Relaxed point defects in Cd2LiGaTe4 (I-4)

Each is one defect in a periodic cell, named by the atoms that it adds and removes. Nearby atoms may have rearranged, and its site needn't be the most stable one. Unless it was free, the lattice is the bulk crystal's, which may come from another functional.

One Cd vacancy (Cd15Ga8Li8Te32, net moment 2 μB), relaxed in r2SCAN+rVV10:
63
Lattice="-12.645 0 0 0 -12.645 0 18.9675 18.9675 12.7021" pbc="T T T"
Cd -0.008 -12.591 0.033
Cd 0.008 -6.376 0.033
Cd -6.32 -6.33 0.029
Ga -9.49 -3.167 0.047
Ga -3.155 -3.155 0.047
Cd -6.325 0.007 0.029
Te -1.363 -8.318 1.591
Te -8.084 -7.938 1.577
Te -4.555 -4.746 1.614
Te 1.723 -4.732 1.615
Te -8.09 -1.576 1.614
Te -1.723 -1.59 1.615
Te -4.561 1.615 1.577
Te 1.363 1.996 1.591
Li -2.979 -6.49 3.084
Li 2.979 0.167 3.084
Cd -6.323 3.161 3.15
Cd -6.323 -3.161 3.176
Cd 0 -3.161 3.202
Li 2.994 -6.505 3.267
Li -2.994 0.182 3.267
Te 4.738 -4.928 4.737
Te -4.738 -1.394 4.737
Te 4.752 1.438 4.736
Te -4.752 4.885 4.736
Te -1.546 -4.923 4.774
Te 1.546 -1.4 4.774
Te -1.166 1.799 4.76
Te 1.166 4.524 4.76
Cd -3.154 -3.159 6.322
Cd 3.154 -3.164 6.322
Ga 6.317 0.007 6.304
Cd -3.108 3.169 6.318
Cd 3.108 3.153 6.318
Ga 6.328 6.316 6.304
Ga 0.039 0.085 6.356
Ga -0.039 6.238 6.356
Te 7.77 1.57 7.856
Te 4.875 4.753 7.856
Te 1.421 7.825 7.871
Te 7.751 7.866 7.887
Te 4.894 11.102 7.887
Te 11.224 11.142 7.871
Te 1.493 1.527 8.004
Te 11.152 4.795 8.004
Li 6.323 3.161 9.527
Cd 3.133 6.269 9.474
Li 6.323 9.484 9.502
Li 12.645 9.484 9.527
Cd 9.512 12.699 9.474
Li 12.645 3.161 9.551
Cd 9.43 6.351 9.579
Cd 3.215 12.617 9.579
Te 4.689 7.991 11.049
Te 7.956 10.976 11.049
Te 7.914 4.608 11.198
Te 14.263 4.59 11.166
Te 10.987 8.063 11.182
Te 14.303 10.905 11.182
Te 4.731 14.359 11.198
Te 11.027 14.378 11.166
Ga 15.891 9.445 12.697
Ga 9.399 9.523 12.697
